Relaxed point defects in KBaNbSnO6 (F-43m)

Each is one defect in a periodic cell, named by the atoms that it adds and removes. Nearby atoms may have rearranged, and its site needn't be the most stable one. Unless it was free, the lattice is the bulk crystal's, which may come from another functional.

One O vacancy (Ba6K6Nb6O35Sn6, charge -2), loosely relaxed in r2SCAN:
59
Lattice="4.0662 8.1325 4.0662 -8.1325 4.0662 4.0662 -4.0662 -4.0662 8.1325" pbc="T T T"
Ba -2.088 2.043 2.047
O -2.04 -0.03 3.971
O -4.028 1.941 4.022
O -0.024 2.053 4.037
O -2.066 4.035 4.048
O -0.074 6.003 4.011
Nb -8.052 4.032 4.053
Sn -4.416 4.059 4.07
Nb -0.114 4.084 4.071
O -7.944 4.075 6.038
O -4.016 -0.004 6.122
K -2.063 2.045 6.083
O -0.048 4.07 6.074
Ba -2.094 6.066 6.084
K 1.998 6.102 6.085
O -4.051 8.172 6.087
Ba -6.059 1.974 6.175
O -3.99 4.04 6.164
K -6.087 6.167 6.157
O -0.227 7.95 6.26
O -3.958 -2.086 8.118
O -6.11 -0.066 8.102
Nb -8.146 0.043 8.125
Sn -4.054 -0.026 8.144
O -8.075 2.077 8.137
Sn -8.115 4.089 8.1
O -6.064 4.106 8.103
Nb -4.061 4.07 8.146
O -4.057 6.085 8.132
Nb -0.032 8.111 8.142
O -6.123 8.188 8.129
Sn -4.056 8.154 8.142
O -3.728 10.196 8.125
O -2.006 0.035 8.17
O -4.063 2.042 8.161
Sn 0.016 4.079 8.15
O -0.022 6.095 8.246
O -2.036 4.056 8.253
O -2.017 8.069 8.281
O -8.077 0.009 10.093
Ba -10.147 2.104 10.108
O -4.187 4.044 10.079
Ba -6.12 6.138 10.122
O -4.1 -0.052 10.185
K -6.128 2.036 10.179
Ba -2.059 2 10.167
O 0.224 4.038 10.215
O -8.164 4.116 10.179
K -2.047 6.081 10.194
O -4.081 8.227 10.17
O -4.359 6.307 12.084
O -8.118 2.124 12.208
O -1.739 3.8 12.162
Nb -8.122 4.082 12.186
O -6.18 4.057 12.174
Sn -4.051 4.127 12.215
O -8.109 6.108 12.203
O -6.094 8.319 12.159
K -6.077 6.038 14.166

One O vacancy (Ba6K6Nb6O35Sn6, charge -1, atomic moments summing to 0.9 μB), loosely relaxed in r2SCAN:
59
Lattice="4.0662 8.1325 4.0662 -8.1325 4.0662 4.0662 -4.0662 -4.0662 8.1325" pbc="T T T"
Ba -2.051 2.052 2.034
O -2.037 -0.04 4.008
O -4.019 1.933 4.041
O -0.026 2.058 4.052
Sn -4.347 4.065 4.065
O -2.065 4.057 4.061
Nb -0.093 4.074 4.068
O -0.043 6.067 4.073
O -4.037 0.012 6.058
Ba -6.108 1.975 6.119
K -2.052 2.047 6.082
O -7.994 4.079 6.055
O -0.036 4.063 6.073
Ba -2.072 6.075 6.087
K 2.03 6.083 6.079
K -6.116 6.155 6.133
O -4.071 8.13 6.071
O -0.014 8.107 6.115
O -3.995 4.057 6.201
O -3.987 -1.991 8.13
O -6.119 0.017 8.088
Sn -4.063 0.012 8.132
O -1.998 0.055 8.137
O -8.12 2.011 8.103
Sn -8.123 4.067 8.119
O -6.064 4.068 8.15
Nb -4.062 4.058 8.146
Sn 0.01 4.066 8.141
O -4.073 6.063 8.145
O 0.02 6.102 8.142
O -6.161 8.124 8.14
Sn -4.087 8.12 8.133
O -1.997 8.073 8.127
Nb -0.009 8.124 8.119
O -3.978 10.128 8.142
O -4.062 2.06 8.159
O -2.041 4.07 8.223
O -8.071 0.004 10.072
Ba -10.169 2.097 10.126
O -4.091 0.019 10.2
K -6.126 2.027 10.175
Ba -2.032 2.021 10.206
O -8.14 4.091 10.182
O -4.067 4.063 10.168
O 0.139 4.067 10.221
Ba -6.112 6.112 10.15
K -2.024 6.094 10.177
O -4.057 8.104 10.181
O -8.088 2.131 12.194
O -2.033 4.048 12.222
Nb -8.138 4.078 12.193
O -6.128 4.107 12.201
Sn -4.081 4.066 12.202
Nb -0.026 4.07 12.2
O -8.118 6.098 12.21
O -4.063 6.127 12.197
O -6.062 8.14 12.174
Nb -4.067 8.127 12.195
K -6.108 6.058 14.214

One O vacancy (Ba13K13Nb13O77Sn13, charge +2), relaxed in r2SCAN:
129
Lattice="-4.0662 -12.1987 0 0 -4.0662 -12.1987 12.1987 0 -4.0662" pbc="T T T"
O 4.057 -12.195 -14.255
O 8.119 -8.127 -14.262
Ba 6.067 -14.167 -14.192
O 8.124 -12.207 -14.207
K 6.091 -10.164 -14.231
Ba 6.093 -6.125 -14.238
K 10.144 -6.14 -14.209
O 8.15 -4.066 -14.212
O 10.179 -4.067 -12.259
O -0.126 -14.261 -12.196
O 4.089 -14.263 -12.197
O 8.126 -14.206 -12.212
O -2.013 -12.188 -12.198
Nb -0.02 -12.183 -12.193
O 1.985 -12.245 -12.19
Sn 4.053 -12.201 -12.19
O 6.115 -12.191 -12.197
Nb 8.123 -12.19 -12.19
O -0.007 -10.206 -12.196
O 8.109 -10.189 -12.201
O 4.047 -10.129 -12.193
Sn -0.002 -8.126 -12.2
O 2.048 -8.147 -12.196
Nb 4.044 -8.148 -12.197
O 6.044 -8.086 -12.196
Sn 8.118 -8.129 -12.196
O 10.185 -8.137 -12.198
O 3.941 -6.073 -12.198
O 8.152 -6.069 -12.2
O 0.117 -6.009 -12.198
Sn 4.235 -4.066 -12.198
O 6.196 -4.066 -12.207
Nb 8.2 -4.071 -12.202
O 0.126 -4.065 -10.257
Ba 2.044 -14.216 -10.151
K 6.104 -14.227 -10.158
O -0.006 -12.212 -10.195
O 8.113 -12.202 -10.191
Ba -2.048 -10.159 -10.16
K 2.02 -10.17 -10.157
Ba 6.09 -10.166 -10.158
O 4.06 -8.124 -10.196
K 6.102 -6.108 -10.162
Ba 10.172 -6.111 -10.157
O 3.947 -4.066 -10.192
O 8.17 -4.069 -10.208
K -2.034 -14.183 -10.119
O 4.062 -12.196 -10.125
O -0.013 -8.127 -10.145
O 8.12 -8.138 -10.134
Ba 2.036 -6.156 -10.111
O 6.054 -4.068 -8.192
O -0.005 -14.262 -8.137
O -2.072 -12.191 -8.125
Sn -0.013 -12.199 -8.13
O 2.049 -12.201 -8.119
Nb 4.048 -12.194 -8.122
O 6.066 -12.201 -8.071
Sn 8.117 -12.199 -8.123
O 4.056 -10.196 -8.127
O -0.006 -10.138 -8.134
O 8.115 -10.144 -8.12
Nb -0.017 -8.137 -8.129
O 1.997 -8.13 -8.137
Sn 4.059 -8.134 -8.129
O 6.117 -8.133 -8.13
Nb 8.116 -8.13 -8.136
O -0.007 -6.124 -8.145
O 4.064 -6.067 -8.14
O 8.119 -6.131 -8.133
Sn 0.023 -4.066 -8.139
O 2.063 -4.068 -8.123
Nb 4.057 -4.067 -8.12
Sn 8.123 -4.073 -8.145
O 10.187 -4.07 -8.128
O 8.12 -2.007 -8.134
O -0.02 -12.201 -6.056
O 4.037 -12.2 -6.107
K -2.053 -10.158 -6.104
Ba 2.011 -10.154 -6.101
K 6.063 -10.133 -6.127
O -0.006 -8.132 -6.129
O 4.06 -8.132 -6.067
O 8.119 -8.142 -6.12
K 2.026 -6.104 -6.095
Ba 6.097 -6.106 -6.1
K 10.156 -6.094 -6.102
O -0.009 -4.065 -6.071
O 4.07 -4.066 -6.14
O 8.113 -4.063 -6.077
Ba 10.117 -2.086 -6.148
Ba 2.011 -2.037 -6.101
K 6.079 -2.039 -6.102
O 8.243 -12.199 -6.009
O -2.035 -12.198 -4.073
Nb -0.057 -12.201 -4.075
Sn 3.955 -12.198 -4.058
O 6.054 -12.2 -4.068
Nb 7.894 -12.198 -4.067
O 8.246 -10.254 -4.063
O -0.021 -10.199 -4.056
O 4.054 -10.149 -4.062
O 6.078 -8.18 -4.063
O -2.071 -8.136 -4.06
Sn -0.007 -8.133 -4.064
O 2.057 -8.139 -4.065
Nb 4.054 -8.134 -4.067
Sn 8.132 -8.134 -4.064
O -0.006 -6.073 -4.057
O 4.076 -6.134 -4.065
O 8.134 -6.062 -4.068
Nb -0.006 -4.073 -4.071
O 2 -4.075 -4.071
Sn 4.058 -4.07 -4.065
O 6.119 -4.06 -4.069
Nb 8.118 -4.067 -4.067
O 10.141 -4.018 -4.071
O 4.042 -2.005 -4.058
O 8.116 -2.049 -4.065
O 1.935 -12.199 -4.002
O -0.012 -2.059 -4.05
Ba -2.039 -10.105 -2.08
O -0.008 -4.058 -2.054
K 2.022 -2.083 -2.075
O -0.147 -12.201 -2.001
K 2.024 -10.15 -2.031
O -0.001 -8.144 -1.997
Ba 2.022 -6.106 -2.039
O 4.058 -4.059 -1.999

One O vacancy (Ba13K13Nb13O77Sn13), loosely relaxed in r2SCAN:
129
Lattice="-4.0662 -12.1987 0 0 -4.0662 -12.1987 12.1987 0 -4.0662" pbc="T T T"
O 4.071 -12.221 -14.258
O 8.141 -8.133 -14.255
Ba 6.063 -14.222 -14.178
O 8.126 -12.214 -14.206
K 6.1 -10.172 -14.225
Ba 6.052 -6.091 -14.208
K 10.136 -6.108 -14.196
O 8.109 -4.071 -14.212
O 4.041 -14.263 -12.194
O 8.132 -14.212 -12.209
O 0.048 -14.134 -12.191
O -2.009 -12.191 -12.195
Nb 0.004 -12.192 -12.194
O 2.01 -12.165 -12.19
Sn 4.058 -12.203 -12.187
O 6.125 -12.219 -12.2
Nb 8.133 -12.199 -12.193
O -0.01 -10.167 -12.193
O 4.074 -10.166 -12.192
O 8.139 -10.204 -12.2
O 6.081 -8.181 -12.193
Sn 0.01 -8.126 -12.194
O 2.063 -8.139 -12.192
Nb 4.071 -8.145 -12.191
Sn 8.124 -8.139 -12.195
O 10.186 -8.129 -12.192
O 4.125 -6.203 -12.197
O 8.105 -6.076 -12.195
O 0.1 -6.031 -12.195
Sn 3.792 -4.069 -12.195
O 6.073 -4.068 -12.2
Nb 8.041 -4.073 -12.196
O 10.125 -4.068 -12.234
Ba 1.994 -14.256 -10.176
K 6.089 -14.248 -10.171
O -0.002 -12.178 -10.181
O 8.123 -12.208 -10.194
Ba -2.028 -10.161 -10.169
K 2.032 -10.169 -10.163
Ba 6.095 -10.176 -10.164
O 4.065 -8.161 -10.178
K 6.07 -6.095 -10.17
Ba 10.151 -6.08 -10.181
O 0.094 -4.069 -10.231
O 8.113 -4.07 -10.194
K -2.02 -14.202 -10.127
O 4.084 -12.214 -10.119
O 0.001 -8.106 -10.132
O 8.133 -8.141 -10.131
Ba 2.052 -6.143 -10.114
O 4.119 -4.076 -10.062
O -0.005 -14.262 -8.114
O -2.069 -12.203 -8.139
Sn -0.002 -12.2 -8.131
O 2.069 -12.2 -8.123
Nb 4.058 -12.208 -8.13
O 6.085 -12.204 -8.091
Sn 8.133 -12.202 -8.129
O 4.071 -10.204 -8.118
O -0.006 -10.129 -8.134
O 8.135 -10.144 -8.118
Nb -0.007 -8.134 -8.126
O 2.001 -8.136 -8.125
Sn 4.069 -8.144 -8.121
O 6.13 -8.141 -8.124
Nb 8.128 -8.13 -8.135
O -0.003 -6.123 -8.138
O 4.063 -6.089 -8.105
O 8.13 -6.134 -8.127
Sn -0.014 -4.068 -8.13
O 2.05 -4.075 -8.116
Nb 4.063 -4.073 -8.121
O 6.078 -4.074 -8.081
Sn 8.121 -4.073 -8.129
O 10.185 -4.07 -8.129
O 8.138 -2.011 -8.12
O -0.017 -12.19 -6.095
O 4.091 -12.208 -6.114
K -2.035 -10.166 -6.104
Ba 2.02 -10.168 -6.1
K 6.086 -10.149 -6.117
O 4.072 -8.153 -6.062
O -0.003 -8.115 -6.127
O 8.135 -8.146 -6.12
K 2.035 -6.099 -6.093
Ba 6.098 -6.101 -6.091
K 10.17 -6.094 -6.089
O -0.011 -4.061 -6.065
O 4.062 -4.084 -6.097
O 8.149 -4.067 -6.061
Ba 10.142 -2.07 -6.13
Ba 2.037 -2.042 -6.101
K 6.084 -2.041 -6.098
O 8.222 -12.2 -6.027
O -2.021 -12.199 -4.074
Nb -0.02 -12.201 -4.072
O 1.984 -12.198 -4.117
Sn 4.001 -12.204 -4.064
O 6.115 -12.203 -4.055
Nb 7.997 -12.199 -4.06
O -0.014 -10.181 -4.086
O 4.079 -10.156 -4.06
O 8.227 -10.236 -4.063
O 6.089 -8.177 -4.06
O -2.065 -8.128 -4.065
Sn 0.002 -8.127 -4.068
O 2.068 -8.139 -4.066
Nb 4.066 -8.141 -4.06
Sn 8.143 -8.134 -4.061
O -0.004 -6.068 -4.065
O 4.086 -6.147 -4.057
O 8.142 -6.065 -4.061
Nb 0 -4.072 -4.067
O 1.998 -4.079 -4.057
Sn 4.068 -4.074 -4.06
O 6.137 -4.061 -4.057
Nb 8.128 -4.062 -4.054
O 10.15 -4.014 -4.057
O -0.003 -2.06 -4.054
O 8.141 -2.051 -4.061
O 4.05 -2.012 -4.077
O 0.044 -12.195 -2.132
Ba -2.017 -10.118 -2.072
O -0.007 -4.047 -2.057
K 2.045 -2.07 -2.064
K 1.999 -10.177 -2.016
O -0.001 -8.11 -2.01
Ba 2.035 -6.103 -2.017
O 4.064 -4.094 -2.009

One O vacancy (Ba13K13Nb13O77Sn13, charge +1, atomic moments summing to 0.6 μB), loosely relaxed in r2SCAN:
129
Lattice="-4.0662 -12.1987 0 0 -4.0662 -12.1987 12.1987 0 -4.0662" pbc="T T T"
O 4.068 -12.207 -14.253
O 8.133 -8.128 -14.257
Ba 6.07 -14.191 -14.188
O 8.129 -12.209 -14.205
K 6.101 -10.169 -14.228
Ba 6.076 -6.103 -14.22
K 10.141 -6.122 -14.203
O 8.126 -4.065 -14.212
O 4.062 -14.263 -12.195
O -0.022 -14.185 -12.191
O 8.127 -14.208 -12.208
O -2.008 -12.185 -12.194
Nb -0.004 -12.181 -12.191
O 2 -12.199 -12.189
Sn 4.058 -12.199 -12.185
O 6.122 -12.205 -12.195
Nb 8.132 -12.194 -12.192
O -0.004 -10.182 -12.194
O 8.126 -10.195 -12.199
O 4.062 -10.146 -12.189
Sn 0.007 -8.121 -12.195
O 2.058 -8.139 -12.193
Nb 4.061 -8.147 -12.192
O 6.065 -8.137 -12.193
Sn 8.124 -8.132 -12.192
O 10.187 -8.128 -12.196
O 4.052 -6.145 -12.197
O 8.124 -6.07 -12.196
O 0.105 -6.018 -12.193
Sn 4.052 -4.064 -12.195
O 6.11 -4.065 -12.2
Nb 8.118 -4.07 -12.198
O 10.139 -4.064 -12.239
Ba 2.02 -14.233 -10.16
K 6.099 -14.235 -10.162
O -0.002 -12.187 -10.186
O 8.123 -12.203 -10.192
Ba -2.035 -10.154 -10.162
K 2.029 -10.165 -10.157
Ba 6.097 -10.17 -10.155
O 4.063 -8.14 -10.184
K 6.088 -6.101 -10.163
Ba 10.163 -6.097 -10.165
O 0.099 -4.061 -10.237
O 8.132 -4.068 -10.2
K -2.021 -14.196 -10.129
O 4.073 -12.203 -10.12
O -0.003 -8.113 -10.139
O 8.129 -8.138 -10.13
Ba 2.048 -6.136 -10.123
O 4.055 -4.068 -10.118
O -0.004 -14.258 -8.123
O -2.067 -12.195 -8.131
Sn -0.003 -12.195 -8.129
O 2.062 -12.198 -8.12
Nb 4.059 -12.198 -8.122
O 6.078 -12.201 -8.083
Sn 8.129 -12.199 -8.126
O 4.067 -10.197 -8.12
O -0.002 -10.129 -8.131
O 8.128 -10.143 -8.115
Nb -0.01 -8.129 -8.129
O 2.001 -8.126 -8.13
Sn 4.068 -8.136 -8.123
O 6.128 -8.137 -8.123
Nb 8.127 -8.131 -8.13
O -0.006 -6.118 -8.142
O 4.063 -6.075 -8.12
O 8.128 -6.131 -8.128
Sn 0.003 -4.064 -8.133
O 2.056 -4.068 -8.123
Nb 4.062 -4.066 -8.115
O 6.067 -4.068 -8.128
Sn 8.123 -4.072 -8.135
O 10.187 -4.066 -8.129
O 8.133 -2.007 -8.125
O -0.015 -12.193 -6.073
O 4.07 -12.202 -6.107
K -2.041 -10.16 -6.103
Ba 2.023 -10.156 -6.099
K 6.079 -10.14 -6.12
O -0.001 -8.12 -6.128
O 4.069 -8.14 -6.062
O 8.132 -8.142 -6.116
K 2.033 -6.098 -6.092
Ba 6.104 -6.104 -6.092
K 10.165 -6.09 -6.092
O -0.009 -4.061 -6.067
O 4.067 -4.072 -6.116
O 8.135 -4.061 -6.068
Ba 10.135 -2.073 -6.133
Ba 2.026 -2.038 -6.1
K 6.087 -2.038 -6.098
O 8.226 -12.199 -6.019
O -2.024 -12.198 -4.067
Nb -0.033 -12.199 -4.075
O 1.967 -12.197 -4.065
Sn 3.985 -12.197 -4.06
O 6.088 -12.199 -4.056
Nb 7.949 -12.195 -4.062
O -0.015 -10.188 -4.07
O 4.07 -10.151 -4.057
O 8.234 -10.238 -4.062
O 6.086 -8.174 -4.059
O -2.064 -8.131 -4.059
Sn 0.001 -8.127 -4.066
O 2.065 -8.136 -4.063
Nb 4.064 -8.136 -4.061
Sn 8.141 -8.129 -4.061
O -0.002 -6.067 -4.06
O 4.081 -6.138 -4.061
O 8.14 -6.06 -4.061
Nb 0 -4.068 -4.065
O 2.001 -4.072 -4.062
Sn 4.065 -4.07 -4.061
O 6.131 -4.063 -4.062
Nb 8.129 -4.06 -4.058
O 10.149 -4.015 -4.062
O -0.005 -2.057 -4.051
O 4.051 -2.007 -4.069
O 8.132 -2.046 -4.062
O -0.027 -12.197 -2.073
Ba -2.022 -10.118 -2.065
O -0.004 -4.049 -2.053
K 2.04 -2.068 -2.061
K 2.014 -10.163 -2.025
O -0.001 -8.123 -2.002
Ba 2.032 -6.102 -2.03
O 4.065 -4.078 -2.002

One O vacancy (Ba6K6Nb6O35Sn6, charge +2), loosely relaxed in HSE06:
59
Lattice="4.0662 8.1325 4.0662 -8.1325 4.0662 4.0662 -4.0662 -4.0662 8.1325" pbc="T T T"
Ba -2.045 2.072 2.065
O -2.061 0.049 4.028
O -4.163 2.066 4.065
O 0.052 2.078 4.057
Sn -3.858 4.076 4.072
O -1.908 4.075 4.066
Nb 0.086 4.08 4.071
O 0.029 6.079 4.059
O -8.037 4.073 6.006
O -4.064 0.004 6.061
K -2.017 2.036 6.104
O -4.149 4.068 6.079
O 0.034 4.073 6.065
K -6.082 6.135 6.139
Ba -2.022 6.103 6.127
K 2.016 6.085 6.136
O -4.071 8.137 6.063
O -0.009 8.146 6.127
Ba -6.08 1.984 6.167
O -3.96 -2.132 8.126
Sn -4.065 -0.011 8.134
O -2.015 0.007 8.121
O -8.13 1.996 8.129
O -4.064 2.07 8.126
Sn -8.117 4.079 8.125
O -6.059 4.061 8.136
Nb -4.079 4.073 8.147
O -2.059 4.071 8.128
Sn 0.003 4.065 8.132
O -4.06 6.066 8.125
O 0.008 6.15 8.138
Sn -4.035 8.144 8.126
O -1.99 8.13 8.131
Nb -0.011 8.134 8.125
O -6.074 8.195 8.142
O -3.936 10.269 8.135
O -6.134 -0.041 8.169
K -6.097 2.033 10.147
Ba -2.072 1.997 10.102
Ba -10.158 2.089 10.104
O -4.063 4.072 10.13
K -2.063 6.126 10.135
O -8.221 -0.003 10.19
O -4.032 -0.009 10.196
O -8.146 4.057 10.196
O 0.084 4.065 10.248
Ba -6.107 6.098 10.162
O -4.053 8.14 10.21
O -8.265 2.003 12.197
O -6.186 4.006 12.189
Nb -8.174 4.073 12.193
Sn -4.171 4.061 12.199
O -2.077 4.071 12.199
Nb -0.255 4.066 12.195
O -8.141 6.055 12.204
O -4.085 6.121 12.206
O -6.068 8.13 12.197
Nb -4.09 8.124 12.19
K -6.11 6.065 14.192

One O vacancy (Ba6K6Nb6O35Sn6, charge +1, atomic moments summing to 0.7 μB), loosely relaxed in HSE06:
59
Lattice="4.0662 8.1325 4.0662 -8.1325 4.0662 4.0662 -4.0662 -4.0662 8.1325" pbc="T T T"
Ba -2.067 2.077 2.075
O -2.046 -0.009 4.022
O -4.063 1.976 4.062
O 0.012 2.076 4.051
Sn -4.048 4.075 4.073
O -1.999 4.073 4.061
Nb 0.001 4.077 4.071
O -0.005 6.076 4.057
O -8.029 4.073 6.017
O -4.05 -0.019 6.06
Ba -6.073 1.997 6.141
K -2.036 2.042 6.095
O -0.004 4.069 6.062
K -6.085 6.133 6.133
Ba -2.051 6.087 6.107
K 2.012 6.075 6.119
O -0.003 8.123 6.117
O -4.078 8.161 6.073
O -4.052 4.068 6.164
O -3.96 -2.121 8.13
O -6.117 -0.04 8.114
Sn -4.064 -0.012 8.13
O -2.014 0.015 8.131
O -8.112 1.999 8.112
O -4.069 2.063 8.142
Sn -8.117 4.074 8.121
O -6.06 4.069 8.142
Sn 0.002 4.065 8.137
O -4.071 6.072 8.14
O 0.013 6.121 8.141
Sn -4.057 8.144 8.126
O -1.991 8.122 8.124
Nb -0.005 8.121 8.122
O -6.121 8.183 8.132
O -3.954 10.256 8.138
Nb -4.068 4.071 8.15
O -2.054 4.074 8.183
O -8.125 0.001 10.107
Ba -2.076 1.998 10.125
Ba -10.147 2.074 10.119
K -2.057 6.122 10.136
O -4.069 -0.013 10.194
K -6.112 2.03 10.161
O -8.147 4.078 10.192
O -4.062 4.069 10.154
Ba -6.111 6.11 10.152
O -4.058 8.147 10.184
O 0.094 4.067 10.253
O -8.157 2.093 12.206
Nb -8.158 4.082 12.192
O -6.17 4.072 12.198
Sn -4.152 4.066 12.198
O -2.044 4.065 12.21
Nb -0.203 4.068 12.2
O -8.141 6.081 12.209
O -4.067 6.122 12.192
O -6.062 8.131 12.188
Nb -4.075 8.128 12.183
K -6.098 6.08 14.207

One O vacancy (Ba6K6Nb6O35Sn6), loosely relaxed in HSE06:
59
Lattice="4.0662 8.1325 4.0662 -8.1325 4.0662 4.0662 -4.0662 -4.0662 8.1325" pbc="T T T"
Ba -2.091 2.087 2.093
O -2.032 -0.051 4.012
O -0.004 2.069 4.05
O -4 1.914 4.063
Sn -4.326 4.074 4.075
O -2.025 4.071 4.063
Nb -0.077 4.074 4.073
O -0.017 6.074 4.06
O -8.019 4.072 6.028
O -4.039 -0.037 6.061
Ba -6.076 1.985 6.142
K -2.055 2.046 6.086
O -0.023 4.065 6.063
K -6.097 6.147 6.15
Ba -2.08 6.074 6.089
K 2.009 6.063 6.107
O 0.001 8.107 6.111
O -4.074 8.171 6.077
O -3.985 4.063 6.22
O -3.956 -2.113 8.133
O -6.102 -0.043 8.078
Sn -4.06 -0.014 8.13
O -2.012 0.014 8.134
O -8.097 1.999 8.101
Sn -8.117 4.07 8.119
O -6.061 4.071 8.148
Nb -4.061 4.065 8.147
Sn 0.002 4.062 8.141
O 0.018 6.097 8.143
Sn -4.074 8.141 8.127
O -1.992 8.115 8.119
Nb -0.007 8.117 8.117
O -6.131 8.177 8.129
O -3.954 10.249 8.141
O -4.069 2.054 8.157
O -2.048 4.07 8.229
O -4.07 6.069 8.151
O -8.06 0.003 10.055
Ba -2.078 1.984 10.143
Ba -10.148 2.078 10.111
Ba -6.113 6.12 10.142
K -2.054 6.116 10.138
O -4.085 -0.018 10.191
K -6.128 2.022 10.175
O -8.147 4.091 10.188
O -4.055 4.062 10.174
O -4.051 8.147 10.169
O 0.103 4.069 10.257
O -8.084 2.148 12.211
Nb -8.147 4.08 12.191
O -6.154 4.118 12.2
Sn -4.135 4.067 12.199
O -2.011 4.059 12.222
Nb -0.152 4.07 12.206
O -8.14 6.098 12.213
O -4.048 6.12 12.186
O -6.054 8.127 12.184
Nb -4.065 8.125 12.189
K -6.102 6.073 14.203

One O vacancy (Ba6K6Nb6O35Sn6, charge -1, atomic moments summing to 0.9 μB), loosely relaxed in HSE06:
59
Lattice="4.0662 8.1325 4.0662 -8.1325 4.0662 4.0662 -4.0662 -4.0662 8.1325" pbc="T T T"
Ba -2.053 2.05 2.031
O -2.036 -0.045 4.014
O -4.018 1.922 4.041
O -0.026 2.061 4.05
Sn -4.333 4.066 4.066
O -2.052 4.057 4.063
Nb -0.088 4.07 4.07
O -0.045 6.06 4.074
O -7.994 4.079 6.044
O -4.035 0.008 6.053
Ba -6.11 1.981 6.11
K -2.053 2.05 6.084
O -0.037 4.063 6.072
Ba -2.072 6.076 6.089
K 2.031 6.083 6.073
K -6.111 6.152 6.131
O -4.071 8.133 6.066
O -0.016 8.104 6.116
O -3.992 4.059 6.214
O -3.995 -2 8.133
O -6.121 0.022 8.082
Sn -4.06 0.004 8.135
O -1.992 0.054 8.135
O -8.118 2.009 8.099
Sn -8.117 4.07 8.113
Nb -4.06 4.061 8.149
Sn 0.01 4.067 8.146
O -4.072 6.063 8.146
O 0.025 6.103 8.148
O -6.161 8.122 8.134
Sn -4.085 8.125 8.132
O -1.989 8.076 8.127
Nb -0.009 8.121 8.114
O -3.992 10.135 8.139
O -4.064 2.06 8.158
O -6.058 4.067 8.154
O -2.044 4.069 8.228
O -8.07 0.001 10.063
Ba -10.168 2.086 10.134
O -4.089 0.019 10.206
K -6.127 2.026 10.177
Ba -2.033 2.024 10.207
O -8.14 4.092 10.183
O -4.073 4.062 10.165
O 0.137 4.065 10.235
Ba -6.109 6.117 10.151
K -2.024 6.094 10.181
O -4.056 8.108 10.181
O -8.087 2.144 12.193
O -2.041 4.047 12.22
Nb -8.136 4.082 12.196
O -6.134 4.111 12.199
Sn -4.086 4.066 12.199
Nb -0.048 4.071 12.202
O -8.117 6.098 12.212
O -4.065 6.131 12.196
O -6.06 8.141 12.174
Nb -4.07 8.126 12.192
K -6.105 6.058 14.213

One O vacancy (Ba6K6Nb6O35Sn6, charge -2), loosely relaxed in HSE06:
59
Lattice="4.0662 8.1325 4.0662 -8.1325 4.0662 4.0662 -4.0662 -4.0662 8.1325" pbc="T T T"
Ba -2.096 2.038 2.048
O -2.043 -0.029 3.983
O -4.029 1.926 4.033
O -0.022 2.044 4.036
O -2.056 4.024 4.047
O -0.081 5.968 4.011
Nb -8.053 4.027 4.05
Sn -4.401 4.058 4.066
Nb -0.115 4.07 4.068
O -7.942 4.072 6.031
O -4.021 -0.012 6.133
K -2.065 2.041 6.089
O -0.048 4.063 6.07
Ba -2.093 6.069 6.091
K 1.995 6.105 6.077
O -4.054 8.178 6.088
Ba -6.052 1.976 6.169
O -3.989 4.046 6.166
K -6.082 6.164 6.153
O -0.234 7.938 6.303
O -3.947 -2.099 8.123
O -6.116 -0.056 8.105
Sn -4.056 -0.029 8.149
Nb -8.152 0.053 8.119
O -8.084 2.085 8.127
Sn -8.113 4.09 8.101
O -6.059 4.102 8.098
Nb -4.062 4.068 8.139
O -4.052 6.081 8.128
O -6.118 8.179 8.127
Sn -4.052 8.153 8.142
O -3.729 10.202 8.123
O -2.01 0.034 8.174
O -4.065 2.044 8.154
O -2.037 4.058 8.243
Sn 0.019 4.081 8.151
Nb -0.035 8.105 8.155
O -0.018 6.092 8.261
O -2.015 8.074 8.288
O -4.186 4.045 10.049
O -8.075 0.02 10.077
Ba -10.143 2.109 10.108
Ba -6.12 6.144 10.121
O -4.101 -0.063 10.186
K -6.13 2.036 10.178
Ba -2.066 1.994 10.162
O 0.236 4.043 10.221
O -8.168 4.119 10.186
K -2.05 6.079 10.199
O -4.074 8.244 10.167
O -1.704 3.806 12.144
O -4.357 6.346 12.067
O -8.119 2.138 12.212
Nb -8.131 4.084 12.188
O -6.203 4.066 12.175
Sn -4.072 4.12 12.212
O -8.115 6.11 12.209
O -6.093 8.326 12.159
K -6.067 6.043 14.169
